Relaxed structures from a DFT study of N at the Σ9 (221)[1-10] symmetric tilt grain boundary in bcc Mo

They can include metastable forms and reference structures, such as a clean host or a free molecule. Learned potentials proposed many of the starting structures, and made any amorphous part.

A periodic cell (143 Mo and 1 N atoms), relaxed in r2SCAN with the first 21 atoms held:
144
Lattice="6.6838 6.6838 0 -6.6838 6.6838 0 0 0 25.7116" pbc="T T T"
Mo -2.228 5.874 0.525
Mo 2.228 5.874 0.525
Mo 0 12.558 0.525
Mo 0 4.36 0.55
Mo -2.228 11.044 0.55
Mo 2.228 11.044 0.55
Mo -2.228 2.847 0.97
Mo 2.228 2.847 0.97
Mo 0 9.531 0.97
Mo 0 1.44 1.784
Mo -2.228 8.124 1.784
Mo 2.228 8.124 1.784
Mo -2.228 5.255 23.908
Mo 2.228 5.255 23.908
Mo 0 11.939 23.908
Mo -4.456 6.87 24.622
Mo 0 6.87 24.622
Mo 4.456 6.87 24.622
Mo 0 1.664 24.924
Mo -2.228 8.348 24.924
Mo 2.228 8.348 24.924
Mo -4.456 6.59 2.297
Mo 0.002 6.592 2.285
Mo 4.455 6.591 2.286
Mo -2.229 5.02 2.847
Mo 2.227 5.019 2.846
Mo 0.001 11.704 2.848
Mo -0.002 3.571 3.27
Mo -2.227 10.254 3.269
Mo 2.227 10.253 3.268
Mo -4.456 8.76 3.825
Mo 0.001 8.761 3.828
Mo 4.456 8.761 3.827
Mo -0.01 0.602 4.392
Mo -2.218 7.286 4.392
Mo 2.227 7.284 4.39
Mo -4.456 5.78 4.9
Mo 0.002 5.775 4.903
Mo 4.453 5.775 4.902
Mo -2.233 4.279 5.411
Mo 2.227 4.28 5.409
Mo 0.004 10.963 5.411
Mo 2.228 9.468 5.948
Mo 0.003 2.79 5.951
Mo -2.232 9.474 5.951
Mo -4.457 7.982 6.466
Mo 0.019 7.99 6.481
Mo 4.436 7.989 6.481
Mo -2.219 6.484 7.007
Mo 2.228 6.484 7.024
Mo -0.009 13.169 7.007
Mo -4.455 4.993 7.535
Mo -0.003 4.995 7.525
Mo 4.46 4.994 7.525
Mo -2.237 3.488 8.061
Mo 2.228 3.53 8.072
Mo 0.009 10.172 8.062
Mo -0.023 2.034 8.557
Mo -2.206 8.718 8.557
Mo 2.228 8.668 8.664
Mo 0.002 7.138 9.124
Mo 4.452 7.137 9.125
Mo -4.456 7.231 9.102
Mo -2.215 5.719 9.629
Mo 2.228 5.743 9.647
Mo -0.013 12.402 9.628
Mo -0.011 4.207 10.23
Mo -2.216 10.891 10.231
Mo 2.228 11.053 10.19
Mo 2.226 2.716 10.634
Mo -2.388 2.626 10.684
N 2.229 9.03 10.75
Mo 0.16 9.307 10.686
Mo -0.032 1.346 11.012
Mo -2.198 8.034 11.014
Mo -4.454 6.345 11.969
Mo -2.222 4.886 12.084
Mo 2.229 4.867 12.052
Mo 0.015 6.325 12.053
Mo 4.445 6.325 12.053
Mo -0.005 11.568 12.083
Mo 2.23 7.89 12.483
Mo 0.016 0.891 13.344
Mo -2.236 7.573 13.345
Mo 2.231 2.413 13.443
Mo -2.196 2.445 13.459
Mo -0.028 9.13 13.46
Mo 0.018 3.921 13.856
Mo -2.244 10.604 13.858
Mo 2.23 10.631 13.941
Mo 2.229 5.47 14.502
Mo -2.226 5.372 14.613
Mo -0.001 12.056 14.612
Mo 0.065 6.883 15.016
Mo 4.394 6.883 15.015
Mo -4.454 6.864 15.136
Mo 2.229 8.385 15.49
Mo 0.009 1.712 15.68
Mo -2.236 8.397 15.68
Mo -2.228 3.156 16.082
Mo 2.229 3.186 16.067
Mo 0.003 9.839 16.083
Mo -4.455 4.628 16.637
Mo 0.013 4.657 16.616
Mo 4.444 4.658 16.617
Mo 2.228 6.122 17.142
Mo -2.206 6.116 17.187
Mo -0.022 12.8 17.186
Mo -4.455 7.598 17.724
Mo 0.02 7.615 17.677
Mo 4.437 7.615 17.677
Mo 0.005 2.416 18.224
Mo -2.233 9.101 18.224
Mo 2.228 9.083 18.2
Mo -2.227 3.89 18.748
Mo 2.229 3.897 18.744
Mo 0 10.573 18.748
Mo -4.456 5.366 19.27
Mo 0.007 5.371 19.268
Mo 4.448 5.372 19.267
Mo -0.01 0.17 19.81
Mo -2.218 6.854 19.811
Mo 2.228 6.855 19.799
Mo -4.455 8.33 20.341
Mo 0.002 8.329 20.327
Mo 4.455 8.33 20.327
Mo 2.228 9.817 20.849
Mo 0.001 3.136 20.851
Mo -2.229 9.821 20.851
Mo -2.228 4.605 21.371
Mo 2.228 4.608 21.369
Mo -0.001 11.289 21.37
Mo -4.457 6.095 21.917
Mo 0.003 6.096 21.921
Mo 4.453 6.097 21.921
Mo -0.003 0.884 22.438
Mo -2.226 7.568 22.438
Mo 2.228 7.571 22.433
Mo -2.227 2.359 22.996
Mo 2.228 2.359 22.996
Mo 0 9.043 22.996
Mo 0 3.841 23.481
Mo -2.228 10.524 23.482
Mo 2.228 10.524 23.48

A slab (144 Mo and 1 N atoms), relaxed in r2SCAN with the first 21 atoms held:
145
Lattice="6.6838 6.6838 0 -6.6838 6.6838 0 0 0 37.46" pbc="T T F"
Mo -2.228 5.254 17.166
Mo 2.228 5.254 17.166
Mo 0 11.938 17.166
Mo -4.456 6.879 17.912
Mo 0 6.879 17.912
Mo 4.456 6.879 17.912
Mo 0 1.674 18.195
Mo -2.228 8.359 18.195
Mo 2.228 8.358 18.195
Mo 0 4.345 19.529
Mo -2.228 5.859 19.489
Mo 2.228 5.86 19.489
Mo -2.228 11.029 19.529
Mo 2.228 11.029 19.529
Mo 0 12.543 19.489
Mo -2.228 2.831 19.951
Mo 2.228 2.831 19.951
Mo 0 9.515 19.951
Mo 0 1.417 20.765
Mo -2.228 8.102 20.765
Mo 2.228 8.101 20.765
Mo 0 0.929 6.494
Mo -2.228 7.613 6.494
Mo 2.228 7.613 6.494
Mo -2.228 2.35 6.951
Mo 2.228 2.35 6.952
Mo 0 9.034 6.952
Mo 0 3.865 7.424
Mo -2.228 10.549 7.424
Mo 2.228 10.549 7.424
Mo -2.228 5.331 7.858
Mo 2.228 5.331 7.858
Mo 0 12.014 7.859
Mo -4.456 6.792 8.299
Mo 0 6.792 8.299
Mo 4.456 6.792 8.299
Mo 0 1.588 8.868
Mo -2.228 8.272 8.868
Mo 2.228 8.272 8.868
Mo -2.228 3.066 9.406
Mo 2.228 3.066 9.406
Mo 0 9.749 9.406
Mo -4.456 4.556 9.911
Mo 0 4.556 9.911
Mo 4.456 4.557 9.911
Mo -2.228 6.049 10.45
Mo 2.228 6.05 10.45
Mo 0 12.733 10.45
Mo -4.456 7.539 10.977
Mo 0 7.539 10.977
Mo 4.456 7.539 10.977
Mo 0 2.344 11.538
Mo -2.228 9.028 11.538
Mo 2.228 9.028 11.538
Mo -2.228 3.833 12.051
Mo 2.228 3.833 12.051
Mo 0 10.517 12.051
Mo -4.456 5.326 12.56
Mo 0 5.326 12.56
Mo 4.456 5.326 12.56
Mo 0 0.123 13.099
Mo -2.228 6.807 13.098
Mo 2.228 6.807 13.099
Mo -4.456 8.284 13.627
Mo 0 8.284 13.627
Mo 4.456 8.284 13.627
Mo 0 3.094 14.129
Mo -2.228 9.778 14.129
Mo 2.228 9.778 14.129
Mo -2.228 4.568 14.645
Mo 2.228 4.568 14.645
Mo 0 11.252 14.645
Mo -4.456 6.059 15.197
Mo 0 6.059 15.197
Mo 4.456 6.059 15.197
Mo 0 0.858 15.712
Mo -2.228 7.542 15.712
Mo 2.228 7.542 15.712
Mo -2.228 2.339 16.265
Mo 2.228 2.338 16.265
Mo 0 9.022 16.265
Mo 0 3.828 16.749
Mo -2.228 10.511 16.748
Mo 2.228 10.512 16.749
Mo -4.455 6.594 21.267
Mo -0.001 6.594 21.267
Mo 4.456 6.592 21.267
Mo -2.228 5.028 21.814
Mo 2.23 5.028 21.813
Mo -0.003 11.712 21.813
Mo 0.001 3.579 22.231
Mo -2.229 10.262 22.23
Mo 2.226 10.262 22.231
Mo -4.458 8.781 22.792
Mo 0.001 8.781 22.792
Mo 4.455 8.782 22.794
Mo -0.001 0.633 23.348
Mo -2.229 7.321 23.348
Mo 2.227 7.317 23.348
Mo -4.46 5.816 23.846
Mo 0.002 5.816 23.846
Mo 4.455 5.816 23.851
Mo -2.229 4.337 24.361
Mo 2.228 4.328 24.365
Mo -0.002 11.012 24.365
Mo 0.003 2.854 24.897
Mo -2.229 9.535 24.899
Mo 2.223 9.538 24.897
Mo -4.458 8.046 25.418
Mo 0 8.046 25.418
Mo 4.455 8.055 25.399
Mo -2.229 6.556 25.926
Mo 2.227 6.553 25.937
Mo -0.002 13.237 25.937
Mo -4.466 5.069 26.489
Mo 0.008 5.069 26.49
Mo 4.455 5.061 26.488
Mo -2.229 3.59 27.014
Mo 2.236 3.578 27.018
Mo -0.011 10.261 27.018
Mo -0.005 2.095 27.542
Mo -2.229 8.76 27.543
Mo 2.23 8.779 27.542
Mo 4.454 7.306 28.006
Mo -4.465 7.259 28.063
Mo 0.006 7.258 28.064
Mo -2.23 5.821 28.59
Mo 2.25 5.809 28.613
Mo -0.025 12.492 28.613
Mo 0.02 4.335 29.178
Mo -2.23 10.96 29.206
Mo 2.204 11.019 29.178
Mo 2.202 2.837 29.59
Mo -2.23 2.939 29.591
Mo 0.023 9.521 29.59
Mo 0.006 1.408 30.05
Mo -2.23 8.061 30.037
Mo 2.219 8.093 30.05
Mo -4.441 6.534 30.526
Mo -0.018 6.534 30.526
Mo 4.454 6.84 30.483
Mo 2.463 5.032 30.999
Mo -2.23 5.146 30.983
Mo -0.239 11.716 30.999
N 4.454 4.996 31.347

A slab (144 Mo and 1 N atoms), relaxed in r2SCAN with the first 21 atoms held:
145
Lattice="6.6838 6.6838 0 -6.6838 6.6838 0 0 0 37.46" pbc="T T F"
Mo -2.228 5.254 17.166
Mo 2.228 5.254 17.166
Mo 0 11.938 17.166
Mo -4.456 6.879 17.912
Mo 0 6.879 17.912
Mo 4.456 6.879 17.912
Mo 0 1.674 18.195
Mo -2.228 8.359 18.195
Mo 2.228 8.358 18.195
Mo 0 4.345 19.529
Mo -2.228 5.859 19.489
Mo 2.228 5.86 19.489
Mo -2.228 11.029 19.529
Mo 2.228 11.029 19.529
Mo 0 12.543 19.489
Mo -2.228 2.831 19.951
Mo 2.228 2.831 19.951
Mo 0 9.515 19.951
Mo 0 1.417 20.765
Mo -2.228 8.102 20.765
Mo 2.228 8.101 20.765
Mo -0.289 0.796 6.5
Mo 2.197 7.617 6.491
Mo -2.243 7.718 6.492
N 5.317 5.717 6.63
Mo -2.251 2.401 6.941
Mo 2.217 2.385 6.915
Mo 0.006 9.007 6.975
Mo -2.2 10.699 7.281
Mo -0.012 3.852 7.395
Mo 2.273 10.543 7.434
Mo -2.224 5.349 7.855
Mo 2.134 5.339 7.854
Mo 0.152 11.909 7.93
Mo -4.467 6.83 8.272
Mo -0.028 6.8 8.305
Mo 4.406 6.785 8.278
Mo -0.027 1.571 8.851
Mo -2.25 8.295 8.873
Mo 2.222 8.273 8.885
Mo -2.227 3.064 9.424
Mo 2.233 3.074 9.362
Mo -0.02 9.733 9.418
Mo -0.011 4.55 9.914
Mo -4.418 4.556 9.949
Mo 4.448 4.557 9.896
Mo 2.22 6.043 10.449
Mo -2.233 6.058 10.444
Mo 0 12.733 10.457
Mo -4.466 7.545 10.965
Mo -0.004 7.533 10.991
Mo 4.456 7.529 10.982
Mo 0.005 2.345 11.522
Mo -2.235 9.031 11.534
Mo 2.223 9.022 11.539
Mo 2.228 3.834 12.041
Mo -2.223 3.824 12.063
Mo -0.003 10.518 12.051
Mo -4.452 5.324 12.562
Mo -0.006 5.325 12.556
Mo 4.45 5.325 12.556
Mo 0.001 0.119 13.101
Mo -2.234 6.808 13.096
Mo 2.228 6.803 13.102
Mo -4.459 8.283 13.623
Mo -0.003 8.282 13.63
Mo 4.458 8.282 13.625
Mo 0.003 3.089 14.131
Mo -2.231 9.778 14.126
Mo 2.226 9.774 14.131
Mo -2.227 4.566 14.648
Mo 2.224 4.567 14.64
Mo -0.001 11.252 14.642
Mo -4.455 6.058 15.198
Mo -0.002 6.059 15.197
Mo 4.456 6.059 15.198
Mo -0.002 0.859 15.711
Mo -2.23 7.544 15.711
Mo 2.228 7.541 15.711
Mo -2.229 2.339 16.266
Mo 2.229 2.338 16.268
Mo -0.002 9.022 16.268
Mo -2.229 10.513 16.746
Mo 2.226 10.511 16.748
Mo 0.002 3.828 16.75
Mo -4.456 6.591 21.269
Mo 0 6.591 21.27
Mo 4.456 6.59 21.27
Mo -2.228 5.025 21.813
Mo 2.228 5.026 21.813
Mo 0 11.709 21.813
Mo 0 3.574 22.231
Mo -2.228 10.258 22.231
Mo 2.228 10.258 22.231
Mo -4.456 8.778 22.796
Mo 0 8.778 22.796
Mo 4.456 8.778 22.796
Mo 0 0.629 23.349
Mo -2.228 7.313 23.349
Mo 2.228 7.313 23.35
Mo -4.456 5.811 23.847
Mo 0 5.811 23.847
Mo 4.455 5.811 23.847
Mo -2.228 4.326 24.363
Mo 2.227 4.326 24.363
Mo 0 11.009 24.363
Mo 0 2.849 24.899
Mo -2.228 9.533 24.899
Mo 2.228 9.533 24.899
Mo -4.456 8.042 25.414
Mo -0.001 8.042 25.414
Mo 4.455 8.042 25.414
Mo -2.229 6.55 25.931
Mo 2.228 6.55 25.931
Mo -0.001 13.234 25.931
Mo -4.456 5.061 26.486
Mo -0.001 5.061 26.486
Mo 4.455 5.061 26.486
Mo -2.229 3.571 27.018
Mo 2.227 3.571 27.018
Mo 0 10.254 27.018
Mo -0.001 2.082 27.551
Mo -2.229 8.766 27.551
Mo 2.227 8.766 27.551
Mo -4.457 7.271 28.061
Mo -0.001 7.271 28.061
Mo 4.455 7.271 28.061
Mo -2.229 5.795 28.597
Mo 2.227 5.795 28.597
Mo -0.001 12.479 28.597
Mo -0.001 4.314 29.167
Mo -2.229 10.998 29.168
Mo 2.227 10.998 29.167
Mo -2.229 2.856 29.606
Mo 2.227 2.856 29.606
Mo -0.001 9.54 29.606
Mo -0.001 1.389 30.042
Mo -2.229 8.073 30.042
Mo 2.227 8.073 30.042
Mo -4.457 6.562 30.513
Mo -0.001 6.562 30.513
Mo 4.455 6.562 30.513
Mo -2.229 5.135 30.969
Mo 2.227 5.135 30.969
Mo -0.001 11.819 30.969

A slab (144 Mo and 1 N atoms), relaxed in r2SCAN with the first 21 atoms held:
145
Lattice="6.6838 6.6838 0 -6.6838 6.6838 0 0 0 37.46" pbc="T T F"
Mo -2.228 5.254 17.166
Mo 2.228 5.254 17.166
Mo 0 11.938 17.166
Mo -4.456 6.879 17.912
Mo 0 6.879 17.912
Mo 4.456 6.879 17.912
Mo 0 1.674 18.195
Mo -2.228 8.359 18.195
Mo 2.228 8.358 18.195
Mo 0 4.345 19.529
Mo -2.228 5.859 19.489
Mo 2.228 5.86 19.489
Mo -2.228 11.029 19.529
Mo 2.228 11.029 19.529
Mo 0 12.543 19.489
Mo -2.228 2.831 19.951
Mo 2.228 2.831 19.951
Mo 0 9.515 19.951
Mo 0 1.417 20.765
Mo -2.228 8.102 20.765
Mo 2.228 8.101 20.765
N -2.969 9.313 5.827
Mo -2.056 7.722 6.38
Mo -0.079 0.91 6.481
Mo 2.24 7.574 6.503
Mo 2.057 2.358 6.894
Mo -2.234 2.337 6.963
Mo 0.125 9.011 6.968
Mo -2.243 10.48 7.316
Mo -0.04 3.9 7.396
Mo 2.254 10.561 7.417
Mo -2.235 5.317 7.86
Mo 2.212 5.325 7.888
Mo 0.019 12.003 7.857
Mo 4.462 6.741 8.328
Mo -4.413 6.8 8.267
Mo -0.009 6.798 8.327
Mo -0.017 1.57 8.876
Mo -2.216 8.292 8.865
Mo 2.243 8.262 8.888
Mo -2.223 3.057 9.417
Mo 2.217 3.082 9.39
Mo 0.008 9.765 9.418
Mo -0.007 4.546 9.915
Mo -4.453 4.556 9.921
Mo 4.467 4.556 9.929
Mo 0.012 12.732 10.444
Mo -2.228 6.049 10.453
Mo 2.228 6.038 10.453
Mo -4.453 7.541 10.957
Mo -0.004 7.537 10.985
Mo 4.456 7.534 10.986
Mo 0 2.342 11.539
Mo -2.229 9.03 11.529
Mo 2.231 9.025 11.54
Mo 2.225 3.826 12.047
Mo -2.229 3.832 12.052
Mo 0.004 10.514 12.053
Mo 4.459 5.317 12.548
Mo -4.456 5.325 12.561
Mo 0.001 5.325 12.563
Mo 0.002 0.12 13.095
Mo -2.23 6.807 13.093
Mo 2.227 6.803 13.104
Mo -4.454 8.284 13.623
Mo -0.001 8.285 13.626
Mo 4.457 8.28 13.63
Mo -0.001 3.092 14.129
Mo -2.229 9.778 14.13
Mo 2.23 9.777 14.133
Mo -2.227 4.567 14.646
Mo 2.23 4.569 14.643
Mo -0.001 11.253 14.646
Mo -4.455 6.061 15.197
Mo -0.003 6.06 15.199
Mo 4.457 6.063 15.202
Mo 0.001 0.858 15.713
Mo -2.228 7.543 15.711
Mo 2.227 7.542 15.713
Mo -2.228 2.339 16.27
Mo 2.227 2.339 16.267
Mo 0 9.024 16.268
Mo 0.001 3.827 16.748
Mo -2.229 10.511 16.749
Mo 2.228 10.511 16.748
Mo -4.456 6.591 21.269
Mo 0 6.59 21.27
Mo 4.456 6.591 21.269
Mo -2.228 5.025 21.813
Mo 2.228 5.025 21.813
Mo 0 11.709 21.813
Mo 0 3.574 22.231
Mo -2.228 10.258 22.231
Mo 2.228 10.257 22.231
Mo -4.455 8.778 22.796
Mo 0 8.778 22.796
Mo 4.456 8.777 22.796
Mo 0 0.629 23.349
Mo -2.228 7.313 23.349
Mo 2.228 7.312 23.35
Mo -4.455 5.81 23.847
Mo 0 5.81 23.847
Mo 4.456 5.81 23.847
Mo -2.228 4.325 24.363
Mo 2.228 4.325 24.363
Mo 0 11.009 24.363
Mo 0 2.848 24.899
Mo -2.227 9.532 24.899
Mo 2.228 9.531 24.899
Mo -4.455 8.041 25.414
Mo 0 8.041 25.414
Mo 4.457 8.041 25.414
Mo -2.227 6.549 25.931
Mo 2.228 6.549 25.931
Mo 0 13.232 25.931
Mo -4.455 5.06 26.486
Mo 0.001 5.06 26.486
Mo 4.457 5.06 26.486
Mo -2.227 3.569 27.018
Mo 2.228 3.569 27.018
Mo 0.001 10.253 27.019
Mo 0.001 2.08 27.551
Mo -2.227 8.764 27.551
Mo 2.229 8.764 27.551
Mo -4.455 7.27 28.061
Mo 0.001 7.269 28.061
Mo 4.457 7.27 28.061
Mo -2.227 5.794 28.597
Mo 2.229 5.794 28.597
Mo 0.001 12.477 28.597
Mo 0.001 4.312 29.168
Mo -2.227 10.996 29.168
Mo 2.229 10.996 29.168
Mo -2.227 2.854 29.606
Mo 2.228 2.854 29.606
Mo 0.001 9.538 29.606
Mo 0.001 1.387 30.042
Mo -2.227 8.071 30.042
Mo 2.229 8.071 30.042
Mo -4.455 6.56 30.513
Mo 0.001 6.56 30.513
Mo 4.457 6.56 30.513
Mo -2.227 5.133 30.969
Mo 2.228 5.133 30.969
Mo 0.001 11.817 30.969

A slab (144 Mo and 1 N atoms), relaxed in r2SCAN with the first 21 atoms held:
145
Lattice="6.6838 6.6838 0 -6.6838 6.6838 0 0 0 37.46" pbc="T T F"
Mo -2.228 5.254 17.166
Mo 2.228 5.254 17.166
Mo 0 11.938 17.166
Mo -4.456 6.879 17.912
Mo 0 6.879 17.912
Mo 4.456 6.879 17.912
Mo 0 1.674 18.195
Mo -2.228 8.359 18.195
Mo 2.228 8.358 18.195
Mo 0 4.345 19.529
Mo -2.228 5.859 19.489
Mo 2.228 5.86 19.489
Mo -2.228 11.029 19.529
Mo 2.228 11.029 19.529
Mo 0 12.543 19.489
Mo -2.228 2.831 19.951
Mo 2.228 2.831 19.951
Mo 0 9.515 19.951
Mo 0 1.417 20.765
Mo -2.228 8.102 20.765
Mo 2.228 8.101 20.765
N 1.772 4.161 6.29
Mo 0.027 0.884 6.502
Mo -2.23 7.61 6.485
Mo 2.223 7.685 6.483
Mo -2.236 2.34 6.944
Mo 2.219 2.373 6.888
Mo 0.008 9.03 6.961
Mo -0.058 3.829 7.359
Mo -2.148 10.535 7.399
Mo 2.233 10.54 7.423
Mo -2.222 5.326 7.846
Mo 2.216 5.337 7.798
Mo -0.005 12.008 7.855
Mo -4.448 6.75 8.313
Mo 0.01 6.78 8.335
Mo 4.458 6.785 8.311
Mo -2.246 8.272 8.848
Mo 0.017 1.582 8.861
Mo 2.232 8.276 8.88
Mo -2.222 3.065 9.407
Mo 2.233 3.058 9.417
Mo -0.002 9.749 9.413
Mo -4.454 4.563 9.913
Mo 0.007 4.561 9.9
Mo 4.449 4.563 9.897
Mo -2.222 6.045 10.454
Mo 2.234 6.052 10.465
Mo -0.002 12.729 10.461
Mo -4.455 7.538 10.985
Mo -0.005 7.538 10.975
Mo 4.459 7.54 10.979
Mo 0.001 2.347 11.533
Mo -2.23 9.029 11.531
Mo 2.231 9.026 11.545
Mo -2.227 3.834 12.048
Mo -0.002 10.519 12.048
Mo 2.23 3.834 12.052
Mo -4.455 5.324 12.561
Mo -0.001 5.321 12.562
Mo 4.459 5.323 12.564
Mo 0.001 0.125 13.097
Mo -2.227 6.809 13.096
Mo 2.226 6.805 13.089
Mo -4.454 8.285 13.627
Mo -0.001 8.283 13.628
Mo 4.456 8.281 13.63
Mo 0 3.094 14.126
Mo -2.227 9.778 14.126
Mo 2.228 9.778 14.129
Mo -2.228 4.566 14.647
Mo 2.228 4.568 14.647
Mo 0.002 11.251 14.648
Mo -4.455 6.061 15.196
Mo 0 6.06 15.194
Mo 4.456 6.061 15.195
Mo 0.002 0.858 15.713
Mo -2.229 7.542 15.713
Mo 2.228 7.542 15.714
Mo -2.227 2.339 16.264
Mo 2.228 2.34 16.262
Mo 0 9.023 16.264
Mo -0.001 3.827 16.75
Mo -2.227 10.512 16.75
Mo 2.228 10.51 16.751
Mo -4.456 6.591 21.27
Mo 0 6.591 21.27
Mo 4.456 6.591 21.27
Mo -2.228 5.026 21.813
Mo 2.228 5.025 21.813
Mo 0 11.709 21.813
Mo 0 3.574 22.231
Mo -2.228 10.258 22.231
Mo 2.228 10.258 22.232
Mo -4.456 8.778 22.796
Mo 0 8.778 22.796
Mo 4.456 8.778 22.796
Mo 0 0.629 23.35
Mo -2.228 7.313 23.35
Mo 2.228 7.313 23.35
Mo -4.456 5.811 23.847
Mo 0 5.81 23.847
Mo 4.456 5.81 23.847
Mo -2.228 4.325 24.363
Mo 2.228 4.325 24.363
Mo 0 11.009 24.363
Mo 0 2.848 24.899
Mo -2.228 9.532 24.899
Mo 2.228 9.532 24.899
Mo -4.456 8.042 25.414
Mo 0 8.042 25.414
Mo 4.456 8.042 25.414
Mo -2.228 6.549 25.932
Mo 2.228 6.549 25.932
Mo 0 13.233 25.932
Mo -4.456 5.061 26.487
Mo 0 5.061 26.486
Mo 4.456 5.061 26.487
Mo -2.228 3.57 27.018
Mo 2.228 3.57 27.019
Mo 0 10.254 27.019
Mo 0 2.081 27.551
Mo -2.228 8.765 27.551
Mo 2.228 8.765 27.551
Mo -4.456 7.27 28.061
Mo 0 7.27 28.061
Mo 4.456 7.27 28.061
Mo -2.228 5.794 28.597
Mo 2.228 5.794 28.597
Mo 0 12.478 28.597
Mo 0 4.313 29.168
Mo -2.228 10.997 29.168
Mo 2.228 10.997 29.168
Mo -2.228 2.855 29.606
Mo 2.228 2.856 29.606
Mo 0 9.539 29.606
Mo -0.001 1.388 30.042
Mo -2.229 8.072 30.042
Mo 2.227 8.072 30.042
Mo -4.457 6.561 30.513
Mo -0.001 6.561 30.513
Mo 4.455 6.561 30.513
Mo -2.229 5.134 30.969
Mo 2.227 5.134 30.969
Mo 0 11.818 30.969

A slab (144 Mo and 1 N atoms), relaxed in r2SCAN with the first 21 atoms held:
145
Lattice="6.6838 6.6838 0 -6.6838 6.6838 0 0 0 37.46" pbc="T T F"
Mo -2.228 5.254 17.166
Mo 2.228 5.254 17.166
Mo 0 11.938 17.166
Mo -4.456 6.879 17.912
Mo 0 6.879 17.912
Mo 4.456 6.879 17.912
Mo 0 1.674 18.195
Mo -2.228 8.359 18.195
Mo 2.228 8.358 18.195
Mo 0 4.345 19.529
Mo -2.228 5.859 19.489
Mo 2.228 5.86 19.489
Mo -2.228 11.029 19.529
Mo 2.228 11.029 19.529
Mo 0 12.543 19.489
Mo -2.228 2.831 19.951
Mo 2.228 2.831 19.951
Mo 0 9.515 19.951
Mo 0 1.417 20.765
Mo -2.228 8.102 20.765
Mo 2.228 8.101 20.765
Mo -2.231 7.041 6.363
Mo 0.001 0.95 6.479
Mo 2.228 7.634 6.479
N -2.226 8.98 6.563
Mo 2.283 2.299 6.939
Mo -2.228 2.36 6.942
Mo -0.055 8.983 6.94
Mo 0.012 3.843 7.394
Mo 2.217 10.527 7.393
Mo -2.228 10.788 7.416
Mo 2.194 5.359 7.862
Mo 0.034 12.042 7.862
Mo -2.228 5.226 7.969
Mo -4.438 6.791 8.276
Mo -0.018 6.79 8.276
Mo 4.456 6.837 8.31
Mo -2.228 8.234 8.832
Mo 0.016 1.602 8.861
Mo 2.212 8.285 8.861
Mo -2.228 3.038 9.439
Mo 2.24 3.07 9.386
Mo -0.011 9.754 9.386
Mo -4.467 4.539 9.926
Mo 0.011 4.539 9.927
Mo 4.456 4.556 9.911
Mo 2.221 6.053 10.447
Mo 0.007 12.737 10.447
Mo -2.228 6.056 10.495
Mo -4.447 7.538 10.961
Mo -0.009 7.538 10.961
Mo 4.456 7.537 10.981
Mo 0.011 2.338 11.538
Mo -2.228 9.023 11.513
Mo 2.218 9.021 11.538
Mo 2.233 3.826 12.044
Mo -0.005 10.51 12.045
Mo -2.228 3.824 12.06
Mo -4.461 5.319 12.565
Mo 0.005 5.319 12.565
Mo 4.456 5.321 12.57
Mo 0.003 0.118 13.097
Mo -2.228 6.803 13.097
Mo 2.225 6.802 13.097
Mo -4.451 8.281 13.622
Mo -0.005 8.28 13.622
Mo 4.456 8.284 13.627
Mo 0.005 3.09 14.129
Mo -2.228 9.774 14.128
Mo 2.223 9.774 14.129
Mo -2.228 4.564 14.647
Mo 2.229 4.564 14.648
Mo -0.001 11.248 14.648
Mo -4.455 6.058 15.197
Mo -0.001 6.058 15.197
Mo 4.456 6.058 15.194
Mo 0.001 0.857 15.71
Mo -2.228 7.541 15.713
Mo 2.227 7.541 15.711
Mo -2.228 2.336 16.267
Mo 2.227 2.336 16.267
Mo 0.002 9.02 16.267
Mo 0.001 3.827 16.749
Mo -2.228 10.511 16.745
Mo 2.227 10.511 16.749
Mo -4.456 6.591 21.269
Mo 0 6.591 21.269
Mo 4.456 6.59 21.271
Mo -2.228 5.025 21.813
Mo 2.228 5.025 21.813
Mo 0 11.709 21.813
Mo 0 3.574 22.231
Mo -2.228 10.258 22.231
Mo 2.228 10.257 22.231
Mo -4.456 8.778 22.796
Mo 0 8.778 22.796
Mo 4.456 8.778 22.796
Mo 0 0.629 23.35
Mo -2.228 7.313 23.349
Mo 2.228 7.313 23.35
Mo -4.456 5.81 23.847
Mo 0 5.81 23.847
Mo 4.456 5.81 23.848
Mo -2.228 4.325 24.363
Mo 2.228 4.325 24.363
Mo 0 11.009 24.363
Mo 0 2.848 24.899
Mo -2.228 9.532 24.899
Mo 2.228 9.532 24.899
Mo -4.455 8.041 25.414
Mo 0 8.041 25.414
Mo 4.456 8.042 25.414
Mo -2.228 6.549 25.932
Mo 2.228 6.549 25.932
Mo 0.001 13.233 25.932
Mo -4.455 5.06 26.486
Mo 0 5.06 26.486
Mo 4.456 5.06 26.486
Mo -2.228 3.57 27.019
Mo 2.228 3.57 27.018
Mo 0 10.254 27.018
Mo 0 2.081 27.551
Mo -2.228 8.765 27.551
Mo 2.228 8.765 27.551
Mo -4.455 7.27 28.061
Mo 0 7.27 28.061
Mo 4.456 7.27 28.061
Mo -2.228 5.794 28.597
Mo 2.228 5.794 28.597
Mo 0 12.478 28.597
Mo 0 4.313 29.168
Mo -2.228 10.997 29.168
Mo 2.228 10.997 29.168
Mo -2.227 2.855 29.606
Mo 2.228 2.855 29.606
Mo 0.001 9.539 29.606
Mo 0 1.388 30.042
Mo -2.227 8.072 30.042
Mo 2.229 8.072 30.042
Mo -4.455 6.561 30.513
Mo 0.001 6.561 30.513
Mo 4.457 6.561 30.513
Mo -2.227 5.134 30.969
Mo 2.229 5.134 30.969
Mo 0.001 11.818 30.969
